Relaxed structures from a DFT study of SiMe3(NHSiMe3) adsorbed on Ge(100)-(2×1), with one H on each dimer atom

They can include metastable forms and reference structures, such as a clean host or a free molecule. Learned potentials proposed many of the starting structures, and made any amorphous part.

A slab (C6Ge56H43NSi2), relaxed in r2SCAN+rVV10 with the first 32 atoms held:
108
Lattice="11.3135 0 0 0 11.3135 0 0 0 35" pbc="T T F"
H 3.677 0.849 5.007
H 9.331 0.846 5
H 4.808 1.98 5.007
H 10.467 1.982 5
H 0.846 3.674 5
H 6.505 3.677 5.007
H 1.982 4.811 5
H 7.637 4.808 5.007
H 3.674 6.503 5
H 9.334 6.505 5.007
H 4.811 7.639 5
H 10.465 7.637 5.007
H 0.849 9.334 5.007
H 6.503 9.331 5
H 1.98 10.465 5.007
H 7.639 10.467 5
Ge 2.828 0 5.937
Ge 8.485 0 5.937
Ge 0 2.828 5.937
Ge 5.657 2.828 5.937
Ge 2.828 5.657 5.937
Ge 8.485 5.657 5.937
Ge 0 8.485 5.937
Ge 5.657 8.485 5.937
Ge 1.414 1.414 7.352
Ge 7.071 1.414 7.352
Ge 4.243 4.243 7.352
Ge 9.899 4.243 7.352
Ge 1.414 7.071 7.352
Ge 7.071 7.071 7.352
Ge 4.243 9.899 7.352
Ge 9.899 9.899 7.352
Ge 11.29 0.022 8.757
Ge 2.807 2.85 8.759
Ge 8.508 2.804 8.756
Ge 0.022 5.636 8.759
Ge 5.635 5.679 8.757
Ge 2.85 8.463 8.757
Ge 8.463 8.507 8.759
Ge 5.679 11.292 8.759
Ge 4.244 1.415 10.086
Ge 7.07 4.238 10.079
Ge 9.9 7.072 10.086
Ge 1.413 9.9 10.081
Ge 9.897 1.412 10.254
Ge 1.414 4.242 10.254
Ge 4.243 7.072 10.251
Ge 7.073 9.901 10.256
Ge 5.66 2.828 11.448
Ge 8.486 5.649 11.438
Ge -0.001 8.492 11.447
Ge 2.828 11.311 11.444
Ge 8.485 0.001 11.722
Ge 11.31 2.826 11.711
Ge 2.83 5.659 11.709
Ge 5.656 8.486 11.711
Ge 1.493 1.329 12.998
Ge 6.989 1.499 13.013
Ge 4.325 4.165 13.001
Ge 9.816 4.322 13.001
Ge 7.156 6.983 12.988
Ge 1.334 7.156 12.995
Ge 9.982 9.818 13.014
Ge 4.16 9.981 13.004
Ge 10.789 6.185 14.25
Ge 9.014 7.944 14.249
Ge 5.114 0.541 14.258
Ge 3.351 2.304 14.253
Ge 7.955 3.363 14.271
Ge 6.189 5.129 14.261
Ge 2.299 9.013 14.264
Ge 0.537 10.781 14.268
H 5.468 0.178 15.707
H 2.975 2.677 15.698
H 8.333 2.995 15.715
H 5.81 5.517 15.702
H 11.185 5.804 15.685
H 8.602 8.298 15.684
H 2.676 8.633 15.708
H 0.185 11.168 15.715
H 7.829 10.697 15.98
H 8.657 5.823 16.668
H 9.373 10.81 16.821
H 10.721 8.286 16.898
C 8.301 11.002 16.917
H 8.164 0.769 17.021
C 8.801 5.696 17.745
H 5.216 9.965 17.652
H 7.016 7.884 17.83
H 9.618 4.985 17.886
C 10.745 8.097 17.973
H 7.893 5.238 18.147
H 0.281 7.441 18.178
N 7.803 8.366 18.244
Si 7.587 10.08 18.385
H 5.53 0.161 18.5
H 10.945 9.05 18.47
C 5.75 10.404 18.499
Si 9.149 7.329 18.59
H 5.334 9.975 19.413
H 9.526 10.479 19.901
C 8.454 10.686 19.926
H 8.337 0.455 20.03
C 9.337 7.033 20.427
H 10.168 6.354 20.636
H 8.431 6.593 20.849
H 8.044 10.216 20.823
H 9.532 7.965 20.963

A slab (C6Ge56H43NSi2), relaxed in r2SCAN+rVV10 with the first 32 atoms held:
108
Lattice="11.3135 0 0 0 11.3135 0 0 0 35" pbc="T T F"
H 3.677 0.849 5.007
H 9.331 0.846 5
H 4.808 1.98 5.007
H 10.467 1.982 5
H 0.846 3.674 5
H 6.505 3.677 5.007
H 1.982 4.811 5
H 7.637 4.808 5.007
H 3.674 6.503 5
H 9.334 6.505 5.007
H 4.811 7.639 5
H 10.465 7.637 5.007
H 0.849 9.334 5.007
H 6.503 9.331 5
H 1.98 10.465 5.007
H 7.639 10.467 5
Ge 2.828 0 5.937
Ge 8.485 0 5.937
Ge 0 2.828 5.937
Ge 5.657 2.828 5.937
Ge 2.828 5.657 5.937
Ge 8.485 5.657 5.937
Ge 0 8.485 5.937
Ge 5.657 8.485 5.937
Ge 1.414 1.414 7.352
Ge 7.071 1.414 7.352
Ge 4.243 4.243 7.352
Ge 9.899 4.243 7.352
Ge 1.414 7.071 7.352
Ge 7.071 7.071 7.352
Ge 4.243 9.899 7.352
Ge 9.899 9.899 7.352
Ge 11.293 0.021 8.757
Ge 8.509 2.806 8.756
Ge 2.806 2.851 8.759
Ge 0.022 5.634 8.759
Ge 5.634 5.68 8.757
Ge 2.851 8.463 8.757
Ge 8.463 8.506 8.759
Ge 5.677 11.292 8.758
Ge 4.241 1.414 10.085
Ge 7.072 4.244 10.078
Ge 9.901 7.069 10.085
Ge 1.415 9.897 10.083
Ge 9.903 1.416 10.251
Ge 1.415 4.244 10.257
Ge 4.239 7.069 10.254
Ge 7.068 9.898 10.253
Ge 2.826 -0.001 11.447
Ge 5.66 2.832 11.439
Ge 8.483 5.655 11.444
Ge 0.005 8.48 11.446
Ge 8.489 0 11.703
Ge 0.002 2.829 11.716
Ge 2.827 5.659 11.72
Ge 5.652 8.483 11.713
Ge 1.497 1.331 13.008
Ge 6.997 1.499 12.989
Ge 4.327 4.157 13
Ge 9.816 4.326 13.004
Ge 7.148 6.986 13
Ge 1.334 7.157 13.018
Ge 9.982 9.819 12.99
Ge 4.156 9.979 13.004
Ge 5.14 0.529 14.244
Ge 9.008 7.963 14.25
Ge 3.373 2.288 14.252
Ge 7.956 3.355 14.261
Ge 6.189 5.12 14.262
Ge 10.768 6.197 14.258
Ge 2.293 9.026 14.277
Ge 0.52 10.785 14.262
H 5.535 0.157 15.685
H 3.033 2.651 15.702
H 8.332 2.972 15.704
H 5.818 5.492 15.709
H 11.111 5.831 15.708
H 8.635 8.341 15.694
H 2.677 8.659 15.719
H 0.103 11.161 15.693
H 2.728 5.221 15.877
H 0.665 2.974 16.384
H 3.279 0.196 16.767
C 2.588 5.589 16.898
H 1.87 6.412 16.859
H 3.541 6.008 17.234
H 1.659 0.502 17.392
C 0.497 3.361 17.394
H 10.949 4.032 17.357
C 2.682 0.249 17.681
H 4.202 3.461 17.898
H 0.217 2.514 18.028
Si 2.008 4.244 18.064
H 2.664 10.561 18.122
N 3.316 3.12 18.247
H 5.77 1.198 18.319
Si 3.376 1.508 18.882
C 5.167 1.106 19.226
H 5.279 0.081 19.588
H 0.726 5.746 19.572
C 1.54 5.028 19.697
H 5.59 1.775 19.979
H 2.39 5.558 20.135
H 1.308 1.662 20.261
C 2.358 1.42 20.448
H 1.212 4.278 20.421
H 2.385 0.412 20.871
H 2.729 2.114 21.205
